Relaxed structures from a DFT study of an adlayer of MeCp on Rh(211)

They can include metastable forms and reference structures, such as a clean host or a free molecule. Learned potentials proposed many of the starting structures, and made any amorphous part.

A slab (C36H42Rh72), relaxed in rev-vdW-DF2 with the first 36 atoms held:
150
Lattice="10.4379 0 0 -2.0876 10.227 0 0 0 27.5" pbc="T T F"
Rh 9.394 0.852 6
Rh 7.307 2.557 6
Rh 5.219 4.261 6
Rh 3.131 5.966 6
Rh 1.044 7.67 6
Rh -1.044 9.375 6
Rh 3.479 0 6.778
Rh 1.392 1.704 6.778
Rh -0.696 3.409 6.778
Rh 7.654 5.114 6.778
Rh 5.567 6.818 6.778
Rh 3.479 8.523 6.778
Rh 5.915 0.852 7.556
Rh 3.827 2.557 7.556
Rh 1.74 4.261 7.556
Rh -0.348 5.966 7.556
Rh 8.002 7.67 7.556
Rh 5.915 9.375 7.556
Rh 0 0 8.334
Rh 8.35 1.704 8.334
Rh 6.263 3.409 8.334
Rh 4.175 5.114 8.334
Rh 2.088 6.818 8.334
Rh 0 8.523 8.334
Rh 2.436 0.852 9.112
Rh 0.348 2.557 9.112
Rh 8.698 4.261 9.112
Rh 6.611 5.966 9.112
Rh 4.523 7.67 9.112
Rh 2.436 9.375 9.112
Rh 6.959 0 9.89
Rh 4.871 1.704 9.89
Rh 2.783 3.409 9.89
Rh 0.696 5.114 9.89
Rh -1.392 6.818 9.89
Rh 6.959 8.523 9.89
Rh 9.391 0.843 10.629
Rh 7.302 2.552 10.63
Rh 3.13 5.957 10.65
Rh 1.046 7.662 10.628
Rh -1.046 9.381 10.623
Rh 5.207 4.259 10.656
Rh 9.728 3.377 11.432
Rh 7.656 5.09 11.425
Rh 5.559 6.799 11.428
Rh 3.466 8.509 11.444
Rh 1.382 10.208 11.432
Rh 1.377 1.687 11.455
Rh 5.898 0.845 12.209
Rh 3.813 2.546 12.21
Rh 1.716 4.247 12.215
Rh -0.352 5.938 12.196
Rh 7.997 7.672 12.189
Rh 5.894 9.348 12.202
Rh 8.33 1.678 12.938
Rh -0.007 8.496 12.913
Rh 10.428 0.003 12.968
Rh 6.273 3.399 12.962
Rh 4.179 5.126 13.042
Rh 2.077 6.823 12.964
Rh 6.666 5.978 13.742
Rh 2.389 0.768 13.805
Rh 0.316 2.539 13.83
Rh 8.674 4.202 13.805
Rh 2.441 9.378 13.801
Rh 4.5 7.666 13.879
Rh 7.016 8.556 14.422
Rh 7.024 0.019 14.493
Rh 4.899 1.75 14.452
Rh 2.735 3.345 14.468
Rh 0.724 5.164 14.452
Rh -1.381 6.822 14.468
H 3.721 4.853 15.077
C 4.497 5.739 15.133
H -0.833 9.111 15.164
H 7.583 2.48 15.259
H 1.379 7.877 15.323
H 9.797 1.202 15.48
H 6.148 4.355 15.601
C 5.838 5.402 15.631
C 1.366 8.935 15.638
C 0.054 9.61 15.601
C 8.463 2.983 15.704
C 9.746 2.255 15.813
C 3.981 6.798 15.979
H 2.92 7.015 16.046
H 4.535 1.28 16.297
H 2.154 2.129 16.347
H 0.427 4.66 16.306
H 8.503 5.731 16.312
H 4.805 8.97 16.287
C 4.347 2.379 16.479
C 0.29 5.771 16.484
C 5.426 9.849 16.545
C 2.961 2.831 16.57
C -1.059 6.34 16.576
H 7.452 8.785 16.681
C 6.012 6.174 16.842
C 1.985 0.024 16.851
C 8.286 3.663 16.941
C 1.943 9.288 16.905
C -0.181 2.584 17.112
C 4.889 6.924 17.109
C 6.75 9.523 17.096
H 1.052 0.474 17.172
H 7.406 4.226 17.226
H 2.911 8.956 17.264
C 6.915 0.515 17.526
H 5.896 0.863 17.496
C 5.05 3.026 17.523
H 6.849 6.097 17.535
H 0.737 2.229 17.563
C 1.022 6.312 17.57
C 1.062 10.09 17.636
C 2.884 3.704 17.695
H 6.096 2.878 17.768
C 9.368 3.413 17.798
H 2.063 6.104 17.796
C -1.09 7.148 17.751
H 1.967 4.118 18.103
H 8.462 7.633 18.154
C 4.151 3.805 18.284
C 6.916 10.185 18.297
C 0.164 7.087 18.378
C 4.61 7.538 18.446
H 4.508 8.632 18.436
C 7.797 0.717 18.55
H 3.676 7.131 18.867
H -1.56 9.53 18.936
C 3.386 0.443 18.995
H 3.365 1.543 18.96
H 5.425 7.299 19.144
C 9.5 3.886 19.209
H 9.247 4.953 19.297
C 8.024 10.111 19.297
H 4.363 0.135 19.397
H 7.615 1.306 19.451
H 0.037 0.892 19.565
H 0.084 3.742 19.591
C 4.482 4.425 19.605
H 5.42 4.999 19.567
H 2.608 0.133 19.709
C 0.521 7.554 19.753
H 1.505 8.044 19.779
H 8.817 3.328 19.874
H 3.684 5.091 19.961
H -0.224 8.248 20.166
H 7.668 9.65 20.236
H 4.619 3.638 20.368
H 0.575 6.689 20.438

A slab (C36H42Rh72), relaxed in rev-vdW-DF2 with the first 36 atoms held:
150
Lattice="10.4379 0 0 -2.0876 10.227 0 0 0 27.5" pbc="T T F"
Rh 9.394 0.852 6
Rh 7.307 2.557 6
Rh 5.219 4.261 6
Rh 3.131 5.966 6
Rh 1.044 7.67 6
Rh -1.044 9.375 6
Rh 3.479 0 6.778
Rh 1.392 1.704 6.778
Rh -0.696 3.409 6.778
Rh 7.654 5.114 6.778
Rh 5.567 6.818 6.778
Rh 3.479 8.523 6.778
Rh 5.915 0.852 7.556
Rh 3.827 2.557 7.556
Rh 1.74 4.261 7.556
Rh -0.348 5.966 7.556
Rh 8.002 7.67 7.556
Rh 5.915 9.375 7.556
Rh 0 0 8.334
Rh 8.35 1.704 8.334
Rh 6.263 3.409 8.334
Rh 4.175 5.114 8.334
Rh 2.088 6.818 8.334
Rh 0 8.523 8.334
Rh 2.436 0.852 9.112
Rh 0.348 2.557 9.112
Rh 8.698 4.261 9.112
Rh 6.611 5.966 9.112
Rh 4.523 7.67 9.112
Rh 2.436 9.375 9.112
Rh 6.959 0 9.89
Rh 4.871 1.704 9.89
Rh 2.783 3.409 9.89
Rh 0.696 5.114 9.89
Rh -1.392 6.818 9.89
Rh 6.959 8.523 9.89
Rh 9.39 0.845 10.62
Rh 7.303 2.558 10.621
Rh 5.207 4.261 10.649
Rh 3.128 5.957 10.645
Rh -1.049 9.376 10.631
Rh 1.034 7.668 10.651
Rh 1.373 1.691 11.445
Rh 9.728 3.387 11.429
Rh 7.65 5.096 11.43
Rh 5.557 6.804 11.432
Rh 3.47 8.503 11.431
Rh 1.387 10.217 11.427
Rh 5.916 0.837 12.205
Rh 3.809 2.549 12.205
Rh 1.713 4.25 12.216
Rh -0.36 5.954 12.212
Rh 7.994 7.671 12.203
Rh 5.887 9.361 12.209
Rh 8.33 1.683 12.921
Rh 6.27 3.4 12.949
Rh 10.409 0.014 12.951
Rh 4.17 5.123 13.043
Rh 2.087 6.816 12.957
Rh -0.017 8.532 12.989
Rh 6.645 5.971 13.749
Rh 2.4 0.831 13.839
Rh 0.3 2.543 13.817
Rh 8.661 4.191 13.801
Rh 2.466 9.364 13.775
Rh 4.494 7.661 13.865
Rh 4.898 1.743 14.424
Rh 6.97 8.584 14.443
Rh 6.975 0.035 14.51
Rh 2.738 3.362 14.472
Rh 0.71 5.155 14.459
Rh 9.01 6.771 14.49
H -0.764 8.416 14.994
C 0.157 9.19 15.042
H 3.782 4.759 15.07
C 4.554 5.666 15.111
H 9.596 1.142 15.344
H 7.509 2.553 15.279
H 1.579 7.591 15.408
C 1.431 8.664 15.544
H 6.209 4.265 15.573
C 9.675 2.179 15.722
C 8.428 2.972 15.732
C 5.862 5.296 15.665
C 1.836 0.006 15.963
H 0.821 0.375 15.997
C 4.008 6.688 15.985
H 2.952 6.912 16.025
H 4.511 1.137 16.26
H 0.438 4.58 16.321
H 8.464 5.632 16.309
H 6.453 8.062 16.301
H 2.2 2.313 16.378
C 6.447 9.183 16.428
C 4.427 2.246 16.452
C 0.26 5.676 16.533
H 4.191 9.271 16.522
C 3.113 2.878 16.586
C -1.1 6.206 16.638
C 1.619 9.248 16.844
C 5.135 9.747 16.803
C 5.975 5.99 16.921
C -0.166 2.391 17.011
C 8.344 3.561 17.021
C 0.606 10.139 17.131
C 4.845 6.749 17.153
H 0.74 1.93 17.384
H 7.501 4.127 17.402
H 8.425 9.401 17.446
C 7.369 9.639 17.433
C 5.238 2.767 17.481
H 6.272 2.485 17.641
H 6.784 5.885 17.643
C 0.988 6.241 17.613
H 2.388 8.952 17.553
C 3.186 3.714 17.737
C 9.465 3.216 17.795
H 2.041 6.082 17.823
C -1.146 7.016 17.802
C 7.387 0.179 18.046
H 2.337 4.223 18.189
H 8.4 7.487 18.211
C 4.469 3.615 18.304
C 8.766 0.134 18.388
C 0.122 7.014 18.411
H 3.792 8.157 18.427
C 2.452 0.486 18.493
H 2.539 1.581 18.533
C 4.493 7.322 18.488
H 5.34 0.599 18.659
H 1.444 0.223 18.857
H 5.39 7.671 19.024
C 6.348 0.499 19.075
H 4.015 6.547 19.109
H 3.176 0.075 19.209
C 9.696 3.601 19.22
H 9.188 0.558 19.302
H -0.79 4.693 19.347
H 5.732 4.889 19.529
H 6.585 1.428 19.618
H 0.24 3.253 19.576
C 4.918 4.151 19.627
H 1.45 8.083 19.745
C 0.469 7.582 19.751
H 4.242 9.922 19.834
H 8.925 3.16 19.876
H -0.284 8.302 20.098
H 4.092 4.628 20.174
H 5.306 3.335 20.26
H 0.531 6.778 20.506
